Relaxed structures: Ti2W5

In Ti2W5, every Ti atom was replaced by Nb, Mo or Ta. Each began in the structure of Ti2W5, and the atoms and the lattice relaxed within its symmetry.

Ti2W5 (R-3m), relaxed in OFR2 (VASP):
{"group": "R-3m", "cell": {"a": 4.462, "c": 19.083}, "sites": [["Ti", "6c", 0, 0, 0.4266], ["W", "3a", 0, 0, 0], ["W", "6c", 0, 0, 0.1455], ["W", "6c", 0, 0, 0.2847]]}

Nb2W5 (R-3m), relaxed in PBEsol (our DFT code):
{"group": "R-3m", "cell": {"a": 4.498, "c": 19.297}, "sites": [["Nb", "6c", 0, 0, 0.4277], ["W", "3a", 0, 0, 0], ["W", "6c", 0, 0, 0.1436], ["W", "6c", 0, 0, 0.2855]]}

Nb2W5 (R-3m), relaxed in OFR2 (VASP):
{"group": "R-3m", "cell": {"a": 4.505, "c": 19.334}, "sites": [["Nb", "6c", 0, 0, 0.4276], ["W", "3a", 0, 0, 0], ["W", "6c", 0, 0, 0.1437], ["W", "6c", 0, 0, 0.2855]]}

Nb2W5 (R-3m), relaxed in r2SCAN+SOC (our DFT code):
{"group": "R-3m", "cell": {"a": 4.524, "c": 19.417}, "sites": [["Nb", "6c", 0, 0, 0.4276], ["W", "3a", 0, 0, 0], ["W", "6c", 0, 0, 0.1437], ["W", "6c", 0, 0, 0.2855]]}

Mo2W5 (R-3m), relaxed in OFR2 (VASP):
{"group": "R-3m", "cell": {"a": 4.46, "c": 19.106}, "sites": [["Mo", "6c", 0, 0, 0.4285], ["W", "3a", 0, 0, 0], ["W", "6c", 0, 0, 0.1428], ["W", "6c", 0, 0, 0.2856]]}

Mo2W5 (R-3m), relaxed in r2SCAN+SOC (our DFT code):
{"group": "R-3m", "cell": {"a": 4.475, "c": 19.181}, "sites": [["Mo", "6c", 0, 0, 0.4285], ["W", "3a", 0, 0, 0], ["W", "6c", 0, 0, 0.1428], ["W", "6c", 0, 0, 0.2856]]}

Ta2W5 (R-3m), relaxed in PBEsol (our DFT code):
{"group": "R-3m", "cell": {"a": 4.495, "c": 19.352}, "sites": [["Ta", "6c", 0, 0, 0.4274], ["W", "3a", 0, 0, 0], ["W", "6c", 0, 0, 0.1442], ["W", "6c", 0, 0, 0.2856]]}

Ta2W5 (R-3m), relaxed in OFR2 (VASP):
{"group": "R-3m", "cell": {"a": 4.502, "c": 19.399}, "sites": [["Ta", "6c", 0, 0, 0.4273], ["W", "3a", 0, 0, 0], ["W", "6c", 0, 0, 0.1443], ["W", "6c", 0, 0, 0.2856]]}

Ta2W5 (R-3m), relaxed in r2SCAN+SOC (our DFT code):
{"group": "R-3m", "cell": {"a": 4.517, "c": 19.469}, "sites": [["Ta", "6c", 0, 0, 0.4273], ["W", "3a", 0, 0, 0], ["W", "6c", 0, 0, 0.1444], ["W", "6c", 0, 0, 0.2856]]}

Mo2W5 (R-3m), held on the lattice of Ti2W5, relaxed in r2SCAN (our DFT code):
{"group": "R-3m", "cell": {"a": 4.481, "c": 19.128}, "sites": [["Mo", "6c", 0, 0, 0.4285], ["W", "3a", 0, 0, 0], ["W", "6c", 0, 0, 0.1428], ["W", "6c", 0, 0, 0.2856]]}

Mo2W5 (R-3m), held on the lattice of Ti2W5, relaxed in PBEsol (our DFT code):
{"group": "R-3m", "cell": {"a": 4.45, "c": 19.041}, "sites": [["Mo", "6c", 0, 0, 0.4286], ["W", "3a", 0, 0, 0], ["W", "6c", 0, 0, 0.1428], ["W", "6c", 0, 0, 0.2856]]}

Mo2W5 (R-3m), held on the lattice of Ti2W5, relaxed in OFR2 (VASP):
{"group": "R-3m", "cell": {"a": 4.462, "c": 19.082}, "sites": [["Mo", "6c", 0, 0, 0.4285], ["W", "3a", 0, 0, 0], ["W", "6c", 0, 0, 0.1428], ["W", "6c", 0, 0, 0.2856]]}

Mo2W5 (R-3m), held on the lattice of Ti2W5, relaxed in r2SCAN+SOC (our DFT code):
{"group": "R-3m", "cell": {"a": 4.48, "c": 19.142}, "sites": [["Mo", "6c", 0, 0, 0.4285], ["W", "3a", 0, 0, 0], ["W", "6c", 0, 0, 0.1428], ["W", "6c", 0, 0, 0.2856]]}
